Relaxed structures: Fm-3m TaC(100) on P42/nmc HgI2(001)

2 cells of TaC(100) on 1 of HgI2(001), with [010] along [100]; the film is strained by −1.2% and −1.2% in the plane and +0.5% along its normal. The learned potential PET-MAD placed the film on the substrate, for up to three pairs of terminations. DFT then relaxed up to 6 Å on each side of the interface, with the rest of the substrate held and the rest of the film rigid, and the same atoms of each slab alone.

The interface (12 C, 4 Hg, 8 I and 12 Ta atoms), relaxed in r2SCAN+rVV10:
36
Lattice="4.4026 0 0 0 4.4026 0 0 0 50.4" pbc="T T F"
I 2.215 4.402 7.011
Hg 0.015 4.395 8.782
I 0.012 2.2 10.548
I 2.201 0 13.195
Hg 2.201 2.201 14.965
I 0 2.201 16.735
I 2.201 0 19.48
Hg 0 0 21.25
I 0 2.201 23.02
I 2.058 4.269 25.746
Hg 2.549 1.917 27.51
I 0.197 2.886 29.211
C 0.027 0.367 32.109
C 2.231 2.561 32.094
Ta 0.027 2.563 32.211
Ta 2.23 0.361 32.267
C 2.23 0.362 34.342
Ta 0.028 0.368 34.403
C 0.029 2.567 34.36
Ta 2.23 2.563 34.397
C 0.028 0.366 36.636
Ta 2.23 0.364 36.571
Ta 0.027 2.569 36.571
C 2.229 2.566 36.635
Ta 0.029 0.363 38.862
C 2.23 0.363 38.862
C 0.029 2.564 38.862
Ta 2.23 2.564 38.862
Ta 2.229 0.364 41.04
Ta 0.028 2.565 41.04
C 0.026 0.363 41.118
C 2.227 2.565 41.118
Ta 0.032 0.367 43.183
Ta 2.233 2.568 43.183
C 2.233 0.365 43.417
C 0.032 2.567 43.417

The strained slab of Fm-3m TaC(100) alone (12 C and 12 Ta atoms), relaxed in r2SCAN+rVV10:
24
Lattice="4.4026 0 0 0 4.4026 0 0 0 25.6" pbc="T T F"
C 0.019 0.353 7.125
C 2.22 2.555 7.125
Ta 2.22 0.354 7.325
Ta 0.019 2.555 7.325
C 2.219 0.353 9.402
C 0.018 2.555 9.402
Ta 0.018 0.353 9.472
Ta 2.219 2.555 9.472
Ta 2.222 0.357 11.627
Ta 0.021 2.558 11.627
C 0.021 0.357 11.692
C 2.223 2.558 11.692
Ta 0.019 0.354 13.916
C 2.221 0.354 13.916
C 0.019 2.555 13.916
Ta 2.221 2.555 13.916
Ta 2.22 0.355 16.094
Ta 0.018 2.556 16.094
C 0.017 0.354 16.171
C 2.218 2.556 16.171
Ta 0.022 0.358 18.236
Ta 2.224 2.559 18.236
C 2.224 0.356 18.47
C 0.022 2.558 18.47
